Relaxed surfaces of Cs2NdLaSe4 (P2/m)

Miller indices refer to the conventional cell with roughly a = 7.6 Å, b = 4.4 Å, c = 8.7 Å, beta = 106.9°. A slab's termination, or an adsorbate's site, needn't be the most stable one. Unless it was free, the lattice is the bulk crystal's, which may come from another functional.

A (111) slab (8 Cs, 4 La, 4 Nd and 16 Se atoms), relaxed in r2SCAN+rVV10:
32
Lattice="8.8045 0 0 0.0008 9.7598 0 0 0 26.6684" pbc="T T F"
Se 2.234 5.993 8.22
Se 6.569 5.995 8.247
Cs 0.003 8.932 8.224
Cs 4.398 8.935 8.178
La 0.005 4.105 8.626
Se 2.227 2.024 8.725
Se 6.573 2.039 8.678
Nd 4.395 4.11 8.725
Se 0.025 4.009 11.533
Se 4.376 4.02 11.561
Nd 2.193 1.943 11.692
La 6.61 1.942 11.692
Cs 2.198 6.894 11.688
Cs 6.606 6.894 11.683
Se 0.027 9.701 11.949
Se 4.375 9.711 11.919
Se 2.175 2.044 14.72
Se 6.63 2.034 14.749
Nd 0.007 0.042 14.977
La 4.395 0.043 14.976
Cs 0.004 4.851 14.98
Cs 4.4 4.851 14.985
Se 2.176 7.736 15.135
Se 6.63 7.725 15.108
Nd 6.611 7.635 17.943
Se 8.779 9.721 17.943
La 2.197 7.64 18.043
Se 4.433 9.706 17.99
Cs 2.198 2.813 18.444
Se 4.437 5.75 18.422
Se 8.772 5.752 18.448
Cs 6.608 2.81 18.491

A (10-1) slab (4 Cs, 2 La, 2 Nd and 8 Se atoms), relaxed in r2SCAN+rVV10 with the first 8 atoms held:
16
Lattice="4.4017 0 0 0 9.7615 0 0 0 26.6411" pbc="T T F"
Se 0 0.066 11.399
Cs 2.201 2.895 11.671
La 2.201 7.775 11.671
Se 0 5.723 11.942
Se 2.201 7.805 14.699
Cs 0 0.908 14.925
Nd 0 5.789 14.925
Se 2.201 3.774 15.151
Se 2.201 2.008 8.181
Cs 0 4.959 8.159
Nd 0 0.13 8.578
Se 2.201 7.831 8.629
Se 0 5.771 17.918
La 2.201 3.687 18.037
Se 0 1.761 18.413
Cs 2.201 8.601 18.4

A (001) slab (4 Cs, 2 La, 2 Nd and 8 Se atoms), relaxed in r2SCAN+rVV10 with the first 6 atoms held:
16
Lattice="4.4017 0 0 0 7.6252 0 0 0 33.0446" pbc="T T F"
Se 2.201 1.243 13.959
Se 0 5.114 13.966
Cs 0 2.543 16.522
Cs 2.201 6.355 16.522
Se 2.201 3.842 19.086
Se 0 7.597 19.078
Cs 0 5.08 8.55
Se 0 2.519 10.748
Se 2.201 6.384 10.743
Nd 0 0.026 12.346
La 2.201 3.79 12.367
La 2.201 1.249 20.706
Nd 0 5.106 20.674
Se 0 2.59 22.315
Se 2.201 6.325 22.275
Cs 2.201 3.857 24.524

A (20-1) slab (12 Cs, 6 La, 6 Nd and 24 Se atoms), relaxed in r2SCAN+rVV10:
48
Lattice="8.8034 0 0 0 16.8579 0 0 0 27.6867" pbc="T T F"
Cs 6.61 3.676 7.966
Cs 4.399 12.002 7.983
Se 4.445 1.157 9.036
Se 8.769 1.16 9.032
Se 2.23 9.523 9.056
Se 6.564 9.511 9.061
Nd 0.008 8.114 10.232
La 6.613 16.477 10.238
La 2.198 16.551 10.2
Nd 4.386 8.047 10.269
Se 6.62 6.106 10.952
Se 4.38 14.534 10.989
Se 2.173 6.201 11.092
Se 0.031 14.639 11.129
Cs 0.061 3.421 11.819
Cs 4.336 3.429 11.799
Cs 2.135 11.864 11.798
Cs 6.672 11.869 11.776
Se 4.417 9.14 12.899
Se 8.781 9.132 12.897
Se 2.223 0.675 12.954
Se 6.587 0.68 12.953
La 6.599 7.239 13.821
Nd 4.405 15.67 13.827
La 2.197 7.316 13.866
Nd 0.003 15.743 13.86
Se 2.185 13.875 14.734
Se 6.625 13.88 14.733
Se 0.015 5.415 14.788
Se 4.379 5.424 14.79
Cs 2.27 2.686 15.911
Cs 6.537 2.692 15.888
Cs 4.463 11.134 15.868
Cs 8.738 11.126 15.887
Se 6.575 8.354 16.595
Se 4.433 16.774 16.558
Se 8.782 0.022 16.697
Se 2.218 8.45 16.735
Nd 8.787 6.508 17.418
La 2.211 14.936 17.449
Nd 4.409 6.442 17.454
La 6.6 14.862 17.487
Se 2.162 5.044 18.626
Se 6.632 5.032 18.631
Se 0.043 13.398 18.65
Se 4.367 13.395 18.655
Cs 8.801 2.554 19.704
Cs 2.209 10.879 19.721
